Relaxed structures: P63/mmc CuS(0001) on P4/mmm MnPt(110)

6 cells of CuS(0001) on 5 of MnPt(110), with [11-20] along [001]; the film is strained by +2.4% and −2.8% in the plane and +0.2% along its normal. The learned potential PET-MAD placed the film on the substrate, for up to three pairs of terminations. DFT then relaxed up to 6 Å on each side of the interface, with the rest of the substrate held and the rest of the film rigid, and the same atoms of each slab alone.

The interface (36 Cu, 30 Mn, 30 Pt and 36 S atoms), relaxed in r2SCAN+rVV10:
132
Lattice="3.6488 0 0 0 19.9796 0 0 0 40.32" pbc="T T F"
Pt 1.824 0 7.159
Mn 0 1.998 7.159
Pt 1.824 3.996 7.159
Mn 0 5.994 7.159
Pt 1.824 7.992 7.159
Mn 0 9.99 7.159
Pt 1.824 11.988 7.159
Mn 0 13.986 7.159
Pt 1.824 15.984 7.159
Mn 0 17.982 7.159
Mn 0 0 9.157
Pt 1.824 1.998 9.157
Mn 0 3.996 9.157
Pt 1.824 5.994 9.157
Mn 0 7.992 9.157
Pt 1.824 9.99 9.157
Mn 0 11.988 9.157
Pt 1.824 13.986 9.157
Mn 0 15.984 9.157
Pt 1.824 17.982 9.157
Pt 1.824 0 11.155
Mn 0 1.998 11.155
Pt 1.824 3.996 11.155
Mn 0 5.994 11.155
Pt 1.824 7.992 11.155
Mn 0 9.99 11.155
Pt 1.824 11.988 11.155
Mn 0 13.986 11.155
Pt 1.824 15.984 11.155
Mn 0 17.982 11.155
Pt 1.82 9.983 13.124
Mn 0 12.002 13.127
Pt 1.824 14 13.147
Pt 1.829 17.983 13.15
Mn 0.002 0.004 13.158
Pt 1.827 2.009 13.159
Mn 0.002 4.004 13.153
Pt 1.824 6.003 13.151
Mn 3.644 7.99 13.159
Mn 3.648 15.986 13.157
Pt 1.829 0.001 15.141
Pt 1.828 4.033 15.134
Mn 3.639 10 15.099
Pt 1.83 12 15.076
Pt 1.813 15.976 15.149
Mn 0.003 2.007 15.17
Mn 0.004 6.018 15.204
Pt 1.818 7.992 15.16
Mn 3.647 14.002 15.174
Mn 0.008 17.971 15.163
Pt 1.808 10.084 16.98
Pt 1.821 2.05 17.089
Mn 3.643 12.027 17.096
Pt 1.825 13.963 17.136
Pt 1.852 17.906 17.099
Mn 0.007 4.011 17.18
Pt 1.848 5.973 17.158
Mn 0.015 15.99 17.245
Mn 0.037 19.968 17.152
Mn 3.577 8.01 17.265
Cu 3.644 1.798 18.937
S 1.35 8.864 18.899
Cu 1.835 11.828 18.891
S 2.851 18.858 19.022
Cu 1.844 4.117 19.087
Cu 3.641 14.239 19.148
Cu 2.511 7.175 19.667
Cu 0.924 17.612 19.725
S 0.001 5.276 19.993
S 1.795 15.411 19.97
S 1.82 2.043 20.117
S 0.014 12.105 20.061
S 2.176 8.09 21.841
S 0.409 18.195 21.906
S 0.14 4.931 22.097
S 0.144 11.566 22.125
S 1.967 14.975 22.066
S 1.98 1.597 22.184
Cu 0.348 9.293 22.373
Cu 2.229 19.317 22.604
Cu 1.958 12.786 22.739
Cu 0.144 2.777 22.772
Cu 1.964 6.075 22.807
Cu 0.141 16.132 22.771
Cu 0.2 0.816 25.069
S 0.2 2.981 25.069
Cu 2.024 4.146 25.069
S 2.024 6.311 25.069
Cu 0.2 7.476 25.069
S 0.2 9.641 25.069
Cu 2.024 10.806 25.069
S 2.024 12.971 25.069
Cu 0.2 14.136 25.069
S 0.2 16.3 25.069
Cu 2.024 17.466 25.069
S 2.024 19.631 25.069
Cu 0.202 3.042 27.393
Cu 2.027 6.372 27.393
Cu 0.202 9.702 27.393
Cu 2.027 13.032 27.393
Cu 0.202 16.362 27.393
Cu 2.027 19.692 27.393
S 2.027 1.883 28.092
S 0.202 5.213 28.092
S 2.027 8.543 28.092
S 0.202 11.873 28.092
S 2.027 15.203 28.092
S 0.202 18.533 28.092
S 2.024 1.87 30.188
S 0.2 5.2 30.188
S 2.024 8.53 30.188
S 0.2 11.86 30.188
S 2.024 15.189 30.188
S 0.2 18.519 30.188
Cu 0.201 0.711 30.935
Cu 2.025 4.04 30.935
Cu 0.201 7.37 30.935
Cu 2.025 10.7 30.935
Cu 0.201 14.03 30.935
Cu 2.025 17.36 30.935
S 0.195 0.722 33.211
Cu 0.195 2.888 33.226
S 2.019 4.052 33.211
Cu 2.02 6.217 33.226
S 0.195 7.382 33.211
Cu 0.195 9.547 33.226
S 2.019 10.712 33.211
Cu 2.02 12.877 33.226
S 0.195 14.042 33.211
Cu 0.195 16.207 33.226
S 2.019 17.372 33.211
Cu 2.02 19.537 33.226

The strained slab of P63/mmc CuS(0001) alone (36 Cu and 36 S atoms), relaxed in r2SCAN+rVV10:
72
Lattice="3.6488 0 0 0 19.9796 0 0 0 26.88" pbc="T T F"
Cu 0.259 0.688 6.661
Cu 2.083 4.018 6.661
Cu 0.259 7.348 6.661
Cu 2.084 10.678 6.661
Cu 0.259 14.008 6.661
Cu 2.083 17.338 6.661
S 2.084 1.863 6.864
S 0.259 5.192 6.864
S 2.083 8.523 6.863
S 0.259 11.852 6.864
S 2.084 15.182 6.864
S 0.259 18.512 6.864
S 2.081 1.857 9.037
S 0.257 5.187 9.037
S 2.08 8.517 9.036
S 0.257 11.847 9.037
S 2.082 15.177 9.037
S 0.257 18.506 9.037
Cu 0.257 3.026 9.765
Cu 2.08 6.357 9.765
Cu 0.255 9.686 9.765
Cu 2.081 13.016 9.765
Cu 0.257 16.346 9.765
Cu 2.081 19.676 9.765
Cu 0.273 0.789 12.055
S 0.273 2.954 12.055
Cu 2.098 4.119 12.055
S 2.098 6.284 12.055
Cu 0.273 7.449 12.055
S 0.273 9.614 12.055
Cu 2.098 10.779 12.055
S 2.098 12.944 12.055
Cu 0.273 14.109 12.055
S 0.273 16.273 12.055
Cu 2.098 17.439 12.055
S 2.098 19.604 12.055
Cu 0.276 3.015 14.379
Cu 2.1 6.345 14.379
Cu 0.276 9.675 14.379
Cu 2.1 13.005 14.379
Cu 0.276 16.335 14.379
Cu 2.1 19.665 14.379
S 2.1 1.856 15.078
S 0.276 5.186 15.078
S 2.1 8.516 15.078
S 0.276 11.846 15.078
S 2.1 15.176 15.078
S 0.276 18.506 15.078
S 2.098 1.843 17.174
S 0.274 5.173 17.174
S 2.098 8.502 17.174
S 0.274 11.832 17.174
S 2.098 15.162 17.174
S 0.274 18.492 17.174
Cu 0.275 0.684 17.921
Cu 2.099 4.013 17.921
Cu 0.275 7.343 17.921
Cu 2.099 10.673 17.921
Cu 0.275 14.003 17.921
Cu 2.099 17.333 17.921
S 0.268 0.695 20.196
Cu 0.269 2.861 20.212
S 2.093 4.025 20.196
Cu 2.093 6.19 20.212
S 0.268 7.355 20.196
Cu 0.269 9.52 20.212
S 2.093 10.685 20.196
Cu 2.093 12.85 20.212
S 0.268 14.015 20.196
Cu 0.269 16.18 20.212
S 2.093 17.345 20.196
Cu 2.093 19.51 20.212

The interface (36 Cu, 30 Mn, 30 Pt and 36 S atoms), relaxed in r2SCAN+rVV10:
132
Lattice="3.6488 0 0 0 19.9796 0 0 0 40.32" pbc="T T F"
Pt 1.824 0 7.346
Mn 0 1.998 7.346
Pt 1.824 3.996 7.346
Mn 0 5.994 7.346
Pt 1.824 7.992 7.346
Mn 0 9.99 7.346
Pt 1.824 11.988 7.346
Mn 0 13.986 7.346
Pt 1.824 15.984 7.346
Mn 0 17.982 7.346
Mn 0 0 9.344
Pt 1.824 1.998 9.344
Mn 0 3.996 9.344
Pt 1.824 5.994 9.344
Mn 0 7.992 9.344
Pt 1.824 9.99 9.344
Mn 0 11.988 9.344
Pt 1.824 13.986 9.344
Mn 0 15.984 9.344
Pt 1.824 17.982 9.344
Pt 1.824 0 11.342
Mn 0 1.998 11.342
Pt 1.824 3.996 11.342
Mn 0 5.994 11.342
Pt 1.824 7.992 11.342
Mn 0 9.99 11.342
Pt 1.824 11.988 11.342
Mn 0 13.986 11.342
Pt 1.824 15.984 11.342
Mn 0 17.982 11.342
Pt 1.819 1.992 13.337
Pt 1.83 5.981 13.326
Mn 0.005 7.979 13.338
Pt 1.824 9.982 13.32
Mn 3.647 11.988 13.334
Pt 1.827 13.994 13.325
Mn 0.01 15.995 13.345
Pt 1.835 17.994 13.333
Mn 0.002 0.006 13.369
Mn 0 3.986 13.356
Pt 1.827 3.989 15.337
Pt 1.84 7.964 15.307
Mn 0 9.977 15.318
Pt 1.812 11.986 15.3
Mn 0 13.99 15.329
Pt 1.849 16.009 15.319
Pt 1.831 0 15.368
Mn 3.625 1.993 15.381
Mn 0.021 5.982 15.357
Mn 0.034 18.001 15.375
Pt 1.833 9.988 17.167
Pt 1.82 13.976 17.188
Pt 1.766 2.03 17.283
Pt 1.853 6.041 17.255
Pt 1.889 17.948 17.281
Mn 3.636 11.967 17.432
Mn 0.072 15.944 17.45
Mn 3.632 4.046 17.492
Mn 0.027 8.025 17.463
Mn 3.638 0.012 17.575
Cu 2.091 16.467 19.482
S 0.726 1.729 19.567
S 2.606 5.122 19.627
Cu 1.114 13.241 19.604
S 2.528 18.615 19.578
Cu 2.538 2.933 19.732
Cu 0.782 6.377 19.658
Cu 2.359 9.81 19.693
S 2.85 11.939 19.732
S 0.578 8.558 19.764
S 0.322 15.256 19.815
Cu 0.722 19.61 20.328
Cu 1.059 1.692 21.912
Cu 2.759 18.299 21.948
Cu 2.848 4.998 21.951
Cu 1.015 8.298 21.99
Cu 2.84 11.613 21.984
Cu 0.98 14.946 21.983
S 2.859 0.508 22.643
S 1.015 3.838 22.651
S 2.825 7.159 22.672
S 1.02 10.476 22.673
S 2.783 13.798 22.678
S 0.955 17.125 22.664
S 2.803 0.51 24.771
S 0.979 3.84 24.771
S 2.803 7.17 24.771
S 0.979 10.5 24.771
S 2.803 13.83 24.771
S 0.979 17.16 24.771
Cu 2.802 2.683 25.472
Cu 0.978 6.013 25.472
Cu 2.802 9.343 25.472
Cu 0.978 12.673 25.472
Cu 2.802 16.003 25.472
Cu 0.978 19.333 25.472
Cu 0.98 1.574 27.795
S 2.804 2.74 27.795
Cu 2.805 4.904 27.795
S 0.98 6.069 27.795
Cu 0.98 8.234 27.795
S 2.804 9.399 27.795
Cu 2.805 11.564 27.795
S 0.98 12.729 27.795
Cu 0.98 14.894 27.795
S 2.804 16.059 27.795
Cu 2.805 18.224 27.795
S 0.98 19.389 27.795
Cu 2.78 2.674 30.103
Cu 0.956 6.004 30.103
Cu 2.78 9.334 30.103
Cu 0.956 12.664 30.103
Cu 2.78 15.994 30.103
Cu 0.956 19.324 30.103
S 2.781 0.512 30.794
S 0.957 3.842 30.794
S 2.781 7.171 30.794
S 0.957 10.501 30.794
S 2.781 13.831 30.794
S 0.957 17.161 30.794
S 2.777 0.525 32.981
S 0.952 3.855 32.981
S 2.777 7.185 32.981
S 0.952 10.515 32.981
S 2.777 13.845 32.981
S 0.952 17.175 32.981
Cu 0.953 1.695 33.182
Cu 2.777 5.025 33.182
Cu 0.953 8.355 33.182
Cu 2.777 11.685 33.182
Cu 0.953 15.015 33.182
Cu 2.777 18.345 33.182

The strained slab of P63/mmc CuS(0001) alone (36 Cu and 36 S atoms), relaxed in r2SCAN+rVV10:
72
Lattice="3.6488 0 0 0 19.9796 0 0 0 26.88" pbc="T T F"
S 1.04 1.665 6.672
Cu 2.864 2.829 6.691
S 2.864 4.995 6.672
Cu 1.04 6.159 6.689
S 1.04 8.324 6.672
Cu 2.864 9.489 6.689
S 2.863 11.654 6.671
Cu 1.039 12.819 6.693
S 1.039 14.984 6.671
Cu 2.863 16.149 6.696
S 2.865 18.314 6.671
Cu 1.04 19.479 6.693
Cu 1.043 1.642 8.942
Cu 2.868 4.972 8.942
Cu 1.043 8.302 8.943
Cu 2.867 11.632 8.942
Cu 1.043 14.962 8.941
Cu 2.868 18.292 8.942
S 2.868 0.485 9.714
S 1.043 3.815 9.714
S 2.868 7.145 9.714
S 1.043 10.475 9.714
S 2.868 13.805 9.714
S 1.043 17.135 9.714
S 2.868 0.488 11.807
S 1.044 3.818 11.807
S 2.868 7.148 11.807
S 1.044 10.478 11.807
S 2.868 13.808 11.807
S 1.044 17.138 11.807
Cu 2.867 2.661 12.508
Cu 1.043 5.991 12.508
Cu 2.867 9.321 12.508
Cu 1.043 12.651 12.508
Cu 2.867 15.981 12.508
Cu 1.043 19.311 12.508
Cu 1.045 1.552 14.832
S 2.869 2.717 14.832
Cu 2.87 4.882 14.832
S 1.045 6.047 14.832
Cu 1.045 8.212 14.832
S 2.869 9.377 14.832
Cu 2.87 11.541 14.832
S 1.045 12.707 14.832
Cu 1.045 14.871 14.832
S 2.869 16.037 14.832
Cu 2.87 18.201 14.832
S 1.045 19.367 14.832
Cu 2.845 2.652 17.139
Cu 1.021 5.982 17.139
Cu 2.845 9.312 17.139
Cu 1.021 12.642 17.139
Cu 2.845 15.972 17.139
Cu 1.021 19.302 17.139
S 2.846 0.49 17.831
S 1.022 3.819 17.831
S 2.846 7.149 17.831
S 1.022 10.479 17.831
S 2.846 13.809 17.831
S 1.022 17.139 17.831
S 2.842 0.503 20.017
S 1.017 3.833 20.017
S 2.842 7.163 20.017
S 1.017 10.493 20.017
S 2.842 13.823 20.017
S 1.017 17.152 20.017
Cu 1.018 1.673 20.219
Cu 2.842 5.003 20.219
Cu 1.018 8.333 20.219
Cu 2.842 11.663 20.219
Cu 1.018 14.993 20.219
Cu 2.842 18.323 20.219
